Relaxed structures: ScIr2Ga

Biaxial strain was applied to ScIr2Ga in the (110) plane. Positive strain is tensile. The atoms and the rest of the lattice relaxed, so that the only stress is the imposed one.

ScIr2Ga (Fm-3m), relaxed in r2SCAN (our DFT code):
{"group": "Fm-3m", "cell": {"a": 6.214}, "sites": [["Ga", "4b", 0, 0, 0.5], ["Ir", "8c", 0.25, 0.25, 0.25], ["Sc", "4a", 0, 0, 0]]}

ScIr2Ga (Fm-3m), relaxed in SCAN+rVV10 (VASP):
{"group": "Fm-3m", "cell": {"a": 6.154}, "sites": [["Ga", "4b", 0, 0, 0.5], ["Ir", "8c", 0.25, 0.25, 0.25], ["Sc", "4a", 0, 0, 0]]}

ScIr2Ga (Fm-3m), -2% biaxial strain in the (110) plane, relaxed in r2SCAN (our DFT code):
{"group": "Immm", "cell": {"a": 4.306, "b": 4.462, "c": 6.089}, "sites": [["Ga", "2c", 0, 0, 0.5], ["Ir", "4j", 0, 0.5, 0.2486], ["Sc", "2a", 0, 0, 0]]}

ScIr2Ga (Fm-3m), -2% biaxial strain in the (110) plane, relaxed in PBEsol (our DFT code):
{"group": "Immm", "cell": {"a": 4.285, "b": 4.442, "c": 6.059}, "sites": [["Ga", "2c", 0, 0, 0.5], ["Ir", "4j", 0, 0.5, 0.2486], ["Sc", "2a", 0, 0, 0]]}

ScIr2Ga (Fm-3m), -2% biaxial strain in the (110) plane, relaxed in SCAN+rVV10 (VASP):
{"group": "Immm", "cell": {"a": 4.264, "b": 4.416, "c": 6.031}, "sites": [["Ga", "2c", 0, 0, 0.5], ["Ir", "4j", 0, 0.5, 0.2484], ["Sc", "2a", 0, 0, 0]]}

ScIr2Ga (Fm-3m), -2% biaxial strain in the (110) plane, relaxed in HSE06 (our DFT code):
{"group": "Immm", "cell": {"a": 4.298, "b": 4.448, "c": 6.078}, "sites": [["Ga", "2c", 0, 0, 0.5], ["Ir", "4j", 0, 0.5, 0.2488], ["Sc", "2a", 0, 0, 0]]}

ScIr2Ga (Fm-3m), -1% biaxial strain in the (110) plane, relaxed in r2SCAN (our DFT code):
{"group": "Immm", "cell": {"a": 4.35, "b": 4.428, "c": 6.152}, "sites": [["Ga", "2c", 0, 0, 0.5], ["Ir", "4j", 0, 0.5, 0.2492], ["Sc", "2a", 0, 0, 0]]}

ScIr2Ga (Fm-3m), -1% biaxial strain in the (110) plane, relaxed in PBEsol (our DFT code):
{"group": "Immm", "cell": {"a": 4.328, "b": 4.407, "c": 6.121}, "sites": [["Ga", "2c", 0, 0, 0.5], ["Ir", "4j", 0, 0.5, 0.2493], ["Sc", "2a", 0, 0, 0]]}

ScIr2Ga (Fm-3m), -1% biaxial strain in the (110) plane, relaxed in SCAN+rVV10 (VASP):
{"group": "Immm", "cell": {"a": 4.308, "b": 4.384, "c": 6.092}, "sites": [["Ga", "2c", 0, 0, 0.5], ["Ir", "4j", 0, 0.5, 0.2491], ["Sc", "2a", 0, 0, 0]]}

ScIr2Ga (Fm-3m), -1% biaxial strain in the (110) plane, relaxed in HSE06 (our DFT code):
{"group": "Immm", "cell": {"a": 4.342, "b": 4.417, "c": 6.14}, "sites": [["Ga", "2c", 0, 0, 0.5], ["Ir", "4j", 0, 0.5, 0.2493], ["Sc", "2a", 0, 0, 0]]}

ScIr2Ga (Fm-3m), +1% biaxial strain in the (110) plane, relaxed in r2SCAN (our DFT code):
{"group": "Immm", "cell": {"a": 4.359, "b": 4.438, "c": 6.276}, "sites": [["Ga", "2c", 0, 0, 0.5], ["Ir", "4j", 0, 0.5, 0.2491], ["Sc", "2a", 0, 0, 0]]}

ScIr2Ga (Fm-3m), +1% biaxial strain in the (110) plane, relaxed in PBEsol (our DFT code):
{"group": "Immm", "cell": {"a": 4.337, "b": 4.416, "c": 6.245}, "sites": [["Ga", "2c", 0, 0, 0.5], ["Ir", "4j", 0, 0.5, 0.2492], ["Sc", "2a", 0, 0, 0]]}

ScIr2Ga (Fm-3m), +1% biaxial strain in the (110) plane, relaxed in SCAN+rVV10 (VASP):
{"group": "Immm", "cell": {"a": 4.317, "b": 4.395, "c": 6.215}, "sites": [["Ga", "2c", 0, 0, 0.5], ["Ir", "4j", 0, 0.5, 0.249], ["Sc", "2a", 0, 0, 0]]}

ScIr2Ga (Fm-3m), +2% biaxial strain in the (110) plane, relaxed in r2SCAN (our DFT code):
{"group": "Immm", "cell": {"a": 4.325, "b": 4.482, "c": 6.338}, "sites": [["Ga", "2c", 0, 0, 0.5], ["Ir", "4j", 0, 0.5, 0.2482], ["Sc", "2a", 0, 0, 0]]}

ScIr2Ga (Fm-3m), +2% biaxial strain in the (110) plane, relaxed in PBEsol (our DFT code):
{"group": "Immm", "cell": {"a": 4.302, "b": 4.46, "c": 6.307}, "sites": [["Ga", "2c", 0, 0, 0.5], ["Ir", "4j", 0, 0.5, 0.2482], ["Sc", "2a", 0, 0, 0]]}

ScIr2Ga (Fm-3m), +2% biaxial strain in the (110) plane, relaxed in SCAN+rVV10 (VASP):
{"group": "Immm", "cell": {"a": 4.284, "b": 4.439, "c": 6.277}, "sites": [["Ga", "2c", 0, 0, 0.5], ["Ir", "4j", 0, 0.5, 0.248], ["Sc", "2a", 0, 0, 0]]}

ScIr2Ga (Fm-3m), +2% biaxial strain in the (110) plane, relaxed in HSE06 (our DFT code):
{"group": "Immm", "cell": {"a": 4.324, "b": 4.473, "c": 6.326}, "sites": [["Ga", "2c", 0, 0, 0.5], ["Ir", "4j", 0, 0.5, 0.2485], ["Sc", "2a", 0, 0, 0]]}

ScIr2Ga (Fm-3m), +2% biaxial strain in the (110) plane, relaxed in LDA (SIESTA):
{"group": "Immm", "cell": {"a": 4.277, "b": 4.433, "c": 6.27}, "sites": [["Ga", "2c", 0, 0, 0.5], ["Ir", "4j", 0, 0.5, 0.2485], ["Sc", "2a", 0, 0, 0]]}

ScIr2Ga (Fm-3m), +2% biaxial strain in the (110) plane, other dimensions held, relaxed in r2SCAN (our DFT code):
{"group": "Immm", "cell": {"a": 4.394, "b": 4.482, "c": 6.338}, "sites": [["Ga", "2c", 0, 0, 0.5], ["Ir", "4j", 0, 0.5, 0.249], ["Sc", "2a", 0, 0, 0]]}

ScIr2Ga (Fm-3m), +2% biaxial strain in the (110) plane, other dimensions held, relaxed in PBEsol (our DFT code):
{"group": "Immm", "cell": {"a": 4.372, "b": 4.46, "c": 6.307}, "sites": [["Ga", "2c", 0, 0, 0.5], ["Ir", "4j", 0, 0.5, 0.249], ["Sc", "2a", 0, 0, 0]]}

ScIr2Ga (Fm-3m), +2% biaxial strain in the (110) plane, other dimensions held, relaxed in SCAN+rVV10 (VASP):
{"group": "Immm", "cell": {"a": 4.351, "b": 4.439, "c": 6.277}, "sites": [["Ga", "2c", 0, 0, 0.5], ["Ir", "4j", 0, 0.5, 0.2489], ["Sc", "2a", 0, 0, 0]]}

ScIr2Ga (Fm-3m), +2% biaxial strain in the (110) plane, other dimensions held, relaxed in HSE06 (our DFT code):
{"group": "Immm", "cell": {"a": 4.386, "b": 4.473, "c": 6.326}, "sites": [["Ga", "2c", 0, 0, 0.5], ["Ir", "4j", 0, 0.5, 0.2491], ["Sc", "2a", 0, 0, 0]]}
